Relaxed crystal structures

MgAl2TiO6 (P-3m1), relaxed in r2SCAN:
{"group": "P-3m1", "cell": {"a": 2.993, "c": 14.323}, "sites": [["Mg", "1a", 0, 0, 0], ["Al", "2d", "1/3", "2/3", 0.1964], ["Ti", "1b", 0, 0, 0.5], ["O", "2c", 0, 0, 0.2371], ["O", "2d", "1/3", "2/3", 0.0785], ["O", "2d", "1/3", "2/3", 0.566]]}

MgAl2TiO6 (Pna21), relaxed in r2SCAN:
{"group": "Pna2_1", "cell": {"a": 4.998, "b": 8.55, "c": 9.118}, "sites": [["Mg", "4a", 0.6808, 0.8366, 0], ["Ti", "4a", 0.197, 0.3515, 0.7844], ["Al", "4a", 0.8132, 0.655, 0.6959], ["Al", "4a", 0.6832, 0.4775, 1.0038], ["O", "4a", 0.3272, 0.8529, 0.8891], ["O", "4a", 0.0203, 0.4985, 0.6321], ["O", "4a", 0.4764, 0.6703, 0.6354], ["O", "4a", 0.5358, 0.6639, 0.1319], ["O", "4a", 0.8445, 0.332, 0.8741], ["O", "4a", 0.3598, 0.4858, 0.9026]]}

MgAl2TiO6 (P21/c), relaxed in r2SCAN:
{"group": "P2_1/a", "cell": {"a": 12.291, "b": 6.027, "c": 5.737, "beta": 102.86}, "sites": [["Al", "4e", 0.8368, 0.8694, 0.7813], ["Al", "4e", 0.8364, 0.3801, 0.7919], ["Mg", "4e", 0.9079, 0.1258, 0.3223], ["Ti", "4e", 0.9091, 0.6328, 0.3011], ["O", "4e", 0.9087, 0.8613, 0.0887], ["O", "4e", 0.9046, 0.3901, 0.0978], ["O", "4e", 0.9187, 0.8625, 0.5647], ["O", "4e", 0.9254, 0.3819, 0.5835], ["O", "4e", 0.741, 0.1246, 0.2566], ["O", "4e", 0.7395, 0.625, 0.2517]]}

MgAl2TiO6 (P1), relaxed in r2SCAN:
{"group": "P1", "cell": {"a": 5.747, "b": 5.733, "c": 14.237, "alpha": 90.39, "beta": 100.85, "gamma": 120.12}, "sites": [["Ti", "1a", 0.994, 0.497, 0.008], ["Al", "1a", 0.4965, 0.5052, -0.0007], ["Al", "1a", 0.4968, -0.0027, 0.0002], ["O", "1a", 0.6934, 0.3516, 0.0625], ["O", "1a", 0.6774, 0.843, 0.0802], ["O", "1a", 0.24, 0.3993, 0.0817], ["O", "1a", 0.2411, 0.8479, 0.0821], ["Mg", "1a", 0.075, 0.0405, 0.1229], ["Ti", "1a", 0.4778, 0.7455, 0.1951], ["O", "1a", 0.1824, 0.0989, 0.261], ["O", "1a", 0.1848, 0.6004, 0.2586], ["O", "1a", 0.68, 0.0945, 0.2591], ["O", "1a", 0.6801, 0.6012, 0.259], ["Al", "1a", 0.558, 0.2884, 0.3283], ["Al", "1a", 0.061, 0.2895, 0.3285], ["Al", "1a", 0.0609, 0.7898, 0.3287], ["O", "1a", 0.9354, 0.478, 0.3959], ["O", "1a", 0.9864, 1.0044, 0.412], ["O", "1a", 0.4261, 1.0042, 0.4124], ["O", "1a", 0.4258, 0.4444, 0.4118], ["Mg", "1a", 0.6386, 0.8311, 0.4512], ["Al", "1a", 0.3328, 0.1801, 0.4967], ["Mg", "1a", 0.027, 0.5232, 0.5359], ["O", "1a", 0.6919, 0.3645, 0.5862], ["O", "1a", 0.2359, 0.9079, 0.5863], ["O", "1a", 0.2435, 0.3586, 0.5878], ["O", "1a", 0.7336, 0.8767, 0.5949], ["Al", "1a", 0.1055, 0.0679, 0.666], ["Ti", "1a", 0.6099, 0.0778, 0.6771], ["Al", "1a", 0.6099, 0.5724, 0.6659], ["O", "1a", 0.4829, 0.2618, 0.7355], ["O", "1a", 0.5257, 0.7707, 0.7466], ["O", "1a", 0.9752, 0.779, 0.7455], ["O", "1a", 0.9857, 0.2302, 0.7479], ["Mg", "1a", 0.1904, 0.6131, 0.7929], ["Ti", "1a", 0.9171, 0.9563, 0.8608], ["O", "1a", 0.2929, 0.649, 0.9297], ["O", "1a", 0.2779, 0.1401, 0.9274], ["O", "1a", 0.7835, 0.1357, 0.9258], ["O", "1a", 0.7853, 0.6542, 0.9265]]}

MgAl2TiO6 (R-3), relaxed in r2SCAN:
{"group": "R-3", "cell": {"a": 4.905, "c": 107.626}, "sites": [["Ti", "6c", 0, 0, 0.0191], ["Mg", "6c", 0, 0, 0.0464], ["Al", "6c", 0, 0, 0.0856], ["Al", "6c", 0, 0, 0.1094], ["Al", "6c", 0, 0, 0.1444], ["Al", "6c", 0, 0, 0.1691], ["Al", "6c", 0, 0, 0.204], ["Al", "6c", 0, 0, 0.2287], ["Ti", "6c", 0, 0, 0.2646], ["Mg", "6c", 0, 0, 0.292], ["Mg", "6c", 0, 0, 0.3309], ["Ti", "6c", 0, 0, 0.3581], ["Ti", "6c", 0, 0, 0.3961], ["Mg", "6c", 0, 0, 0.424], ["Al", "6c", 0, 0, 0.458], ["Al", "6c", 0, 0, 0.4826], ["O", "18f", 0.6853, -0.0169, 0.0325], ["O", "18f", 0.3078, 0.0285, 0.0969], ["O", "18f", 0.6953, -0.0001, 0.1567], ["O", "18f", 0.3045, -0.0033, 0.2163], ["O", "18f", 0.6861, -0.0189, 0.2782], ["O", "18f", 0.3149, 0.0163, 0.3447], ["O", "18f", 0.6852, 0.0089, 0.4091], ["O", "18f", 0.305, -0.0001, 0.4702]]}

MgAl2TiO6 (Pna21), relaxed in r2SCAN:
{"group": "Pna2_1", "cell": {"a": 4.975, "b": 8.558, "c": 9.286}, "sites": [["Al", "4a", 0.6751, 0.8357, 0], ["Ti", "4a", 0.1896, 0.3536, 0.7764], ["Al", "4a", 0.8355, 0.6585, 0.7005], ["Mg", "4a", 0.6691, 0.4683, 1.0003], ["O", "4a", 0.3497, 0.8311, 0.8938], ["O", "4a", -0.0029, 0.4879, 0.6288], ["O", "4a", 0.5082, 0.6765, 0.6398], ["O", "4a", 0.5122, 0.6794, 0.1179], ["O", "4a", 0.8553, 0.3217, 0.8621], ["O", "4a", 0.3194, 0.5037, 0.891]]}

ScGaAl2O6 (Pna21), relaxed in r2SCAN:
{"group": "Pna2_1", "cell": {"a": 5.052, "b": 8.529, "c": 9.436}, "sites": [["Al", "4a", 0.6762, 0.8355, 0], ["Ga", "4a", 0.1793, 0.3511, 0.7716], ["Al", "4a", 0.85, 0.6539, 0.7062], ["Sc", "4a", 0.6543, 0.4584, 0.9941], ["O", "4a", 0.3515, 0.8351, 0.8939], ["O", "4a", 0.0047, 0.4865, 0.6293], ["O", "4a", 0.5299, 0.6839, 0.6432], ["O", "4a", 0.511, 0.6758, 0.1089], ["O", "4a", 0.8452, 0.32, 0.8588], ["O", "4a", 0.3188, 0.5091, 0.8906]]}

ScGaAl2O6 (Pna21), relaxed in r2SCAN:
{"group": "Pna2_1", "cell": {"a": 5.018, "b": 8.901, "c": 9.199}, "sites": [["Sc", "4a", 0.7147, 0.8471, 0], ["Ga", "4a", 0.2245, 0.3473, 0.7939], ["Al", "4a", 0.8035, 0.6588, 0.6884], ["Al", "4a", 0.71, 0.4663, 0.9977], ["O", "4a", 0.3623, 0.8467, 0.8797], ["O", "4a", -0.0061, 0.509, 0.6162], ["O", "4a", 0.4637, 0.6715, 0.6301], ["O", "4a", 0.5749, 0.6553, 0.1175], ["O", "4a", 0.8746, 0.335, 0.8648], ["O", "4a", 0.4056, 0.4918, 0.894]]}

MgAl2TiO6 (P21), relaxed in r2SCAN:
{"group": "P2_1", "cell": {"a": 8.552, "b": 9.297, "c": 4.976, "beta": 89.95}, "sites": [["Al", "2a", 0.8343, -0.0003, 0.6807], ["Al", "2a", 0.6627, 0, 0.1775], ["Ti", "2a", 0.3531, 0.7807, 0.1685], ["Mg", "2a", 0.1534, 0.7633, 0.6827], ["Al", "2a", 0.6555, 0.6988, 0.8298], ["Al", "2a", 0.8451, 0.6939, 0.3375], ["Mg", "2a", 0.4744, 0.9995, 0.6666], ["Ti", "2a", 0.0332, 0.9889, 0.1582], ["O", "2a", 0.8395, 0.888, 0.3495], ["O", "2a", 0.6703, 0.8887, 0.8529], ["O", "2a", 0.4884, 0.6269, -0.004], ["O", "2a", 0.008, 0.6177, 0.5045], ["O", "2a", 0.6772, 0.6379, 0.5037], ["O", "2a", 0.8285, 0.6357, 0.9993], ["O", "2a", 0.6803, 0.1109, 0.5108], ["O", "2a", 0.8225, 0.1093, 0.0094], ["O", "2a", 0.3302, 0.8657, 0.856], ["O", "2a", 0.1658, 0.866, 0.3241], ["O", "2a", 0.5045, 0.8886, 0.3199], ["O", "2a", 0.9931, 0.8977, 0.8457]]}

MgAl2SnO6 (Pna21), relaxed in r2SCAN:
{"group": "Pna2_1", "cell": {"a": 5.109, "b": 8.693, "c": 9.427}, "sites": [["Al", "4a", 0.6714, 0.835, 0], ["Sn", "4a", 0.1761, 0.3561, 0.7825], ["Al", "4a", 0.8328, 0.6621, 0.7089], ["Mg", "4a", 0.6595, 0.4681, 1.0098], ["O", "4a", 0.3516, 0.8313, 0.9013], ["O", "4a", -0.004, 0.4943, 0.6351], ["O", "4a", 0.51, 0.6763, 0.6521], ["O", "4a", 0.5216, 0.6867, 0.1254], ["O", "4a", 0.829, 0.3276, 0.8762], ["O", "4a", 0.33, 0.5132, 0.9068]]}

MgAl2SnO6 (P1), relaxed in r2SCAN:
{"group": "P1", "cell": {"a": 5.863, "b": 5.822, "c": 14.503, "alpha": 90.66, "beta": 100.52, "gamma": 120.25}, "sites": [["Sn", "1a", 0.994, 0.497, 0.008], ["Al", "1a", 0.5006, 0.497, 0.0065], ["Al", "1a", 0.5005, 0.0045, 0.0072], ["O", "1a", 0.6855, 0.3457, 0.0713], ["O", "1a", 0.6869, 0.8473, 0.0853], ["O", "1a", 0.2521, 0.3987, 0.09], ["O", "1a", 0.2537, 0.8589, 0.0908], ["Mg", "1a", 0.0834, 0.0441, 0.1325], ["Sn", "1a", 0.4806, 0.7463, 0.1981], ["O", "1a", 0.1886, 0.1032, 0.2691], ["O", "1a", 0.182, 0.601, 0.2698], ["O", "1a", 0.6953, 0.1122, 0.2718], ["O", "1a", 0.6963, 0.6018, 0.2712], ["Al", "1a", 0.5667, 0.2949, 0.3346], ["Al", "1a", 0.0633, 0.2957, 0.3345], ["Al", "1a", 0.0641, 0.7917, 0.3352], ["O", "1a", 0.9419, 0.4852, 0.4037], ["O", "1a", 0.9936, 1.0131, 0.4184], ["O", "1a", 0.4297, 1.0122, 0.4199], ["O", "1a", 0.428, 0.4495, 0.4175], ["Mg", "1a", 0.639, 0.8352, 0.4481], ["Al", "1a", 0.3308, 0.1889, 0.4972], ["Mg", "1a", 0.0329, 0.529, 0.5383], ["O", "1a", 0.6973, 0.3779, 0.5868], ["O", "1a", 0.2338, 0.9124, 0.5877], ["O", "1a", 0.2488, 0.367, 0.5916], ["O", "1a", 0.7473, 0.8776, 0.5984], ["Al", "1a", 0.1228, 0.0773, 0.6696], ["Sn", "1a", 0.6179, 0.0772, 0.6714], ["Al", "1a", 0.6131, 0.5682, 0.6686], ["O", "1a", 0.4835, 0.2724, 0.7371], ["O", "1a", 0.5379, 0.7672, 0.7517], ["O", "1a", 0.987, 0.7761, 0.747], ["O", "1a", 1.0039, 0.2357, 0.7535], ["Mg", "1a", 0.2079, 0.619, 0.7989], ["Sn", "1a", 0.9157, 0.9531, 0.8598], ["O", "1a", 0.3018, 0.6509, 0.9355], ["O", "1a", 0.2911, 0.143, 0.9371], ["O", "1a", 0.7655, 0.1286, 0.9297], ["O", "1a", 0.7689, 0.6362, 0.932]]}

MgAl2TiO6 (Pna21), relaxed in r2SCAN+rVV10:
{"group": "Pna2_1", "cell": {"a": 4.965, "b": 8.541, "c": 9.262}, "sites": [["Al", "4a", 0.6752, 0.8358, 0], ["Ti", "4a", 0.1902, 0.3535, 0.7763], ["Al", "4a", 0.8347, 0.6583, 0.7002], ["Mg", "4a", 0.6695, 0.4686, 0.0001], ["O", "4a", 0.3493, 0.8313, 0.8938], ["O", "4a", 0.9968, 0.4877, 0.6285], ["O", "4a", 0.507, 0.6762, 0.6396], ["O", "4a", 0.5117, 0.6792, 0.1183], ["O", "4a", 0.8554, 0.3219, 0.8625], ["O", "4a", 0.3204, 0.5041, 0.8907]]}

MgAl2TiO6 (R-3), relaxed in r2SCAN+rVV10:
{"group": "R-3", "cell": {"a": 4.898, "c": 107.352}, "sites": [["Ti", "6c", 0, 0, 0.0191], ["Mg", "6c", 0, 0, 0.0464], ["Al", "6c", 0, 0, 0.0855], ["Al", "6c", 0, 0, 0.1094], ["Al", "6c", 0, 0, 0.1444], ["Al", "6c", 0, 0, 0.1691], ["Al", "6c", 0, 0, 0.204], ["Al", "6c", 0, 0, 0.2287], ["Ti", "6c", 0, 0, 0.2646], ["Mg", "6c", 0, 0, 0.292], ["Mg", "6c", 0, 0, 0.3309], ["Ti", "6c", 0, 0, 0.3581], ["Ti", "6c", 0, 0, 0.3961], ["Mg", "6c", 0, 0, 0.424], ["Al", "6c", 0, 0, 0.458], ["Al", "6c", 0, 0, 0.4826], ["O", "18f", 0.6855, -0.0165, 0.0325], ["O", "18f", 0.308, 0.0284, 0.0968], ["O", "18f", 0.6953, -0.0001, 0.1567], ["O", "18f", 0.3046, -0.0032, 0.2164], ["O", "18f", 0.6865, -0.0184, 0.2782], ["O", "18f", 0.3146, 0.0159, 0.3447], ["O", "18f", 0.6858, 0.0094, 0.4091], ["O", "18f", 0.305, -0.0001, 0.4702]]}

MgAl2TiO6 (P63mc), relaxed in r2SCAN:
{"group": "P6_3mc", "cell": {"a": 8.584, "c": 9.328}, "sites": [["Mg", "6c", 0.4512, 0.5488, 0], ["Al", "6c", 0.1077, 0.8923, 0.0028], ["Al", "6c", 0.212, 0.788, 0.7009], ["Ti", "6c", 0.2128, 0.7872, 0.2833], ["O", "2a", 0, 0, 0.0925], ["O", "2b", "1/3", "2/3", 0.1378], ["O", "2b", "1/3", "2/3", 0.6646], ["O", "6c", 0.1135, 0.8865, 0.3942], ["O", "6c", 0.2115, 0.7885, 0.8907], ["O", "6c", 0.442, 0.558, 0.3671], ["O", "12d", 0.011, 0.3277, 0.1311]]}
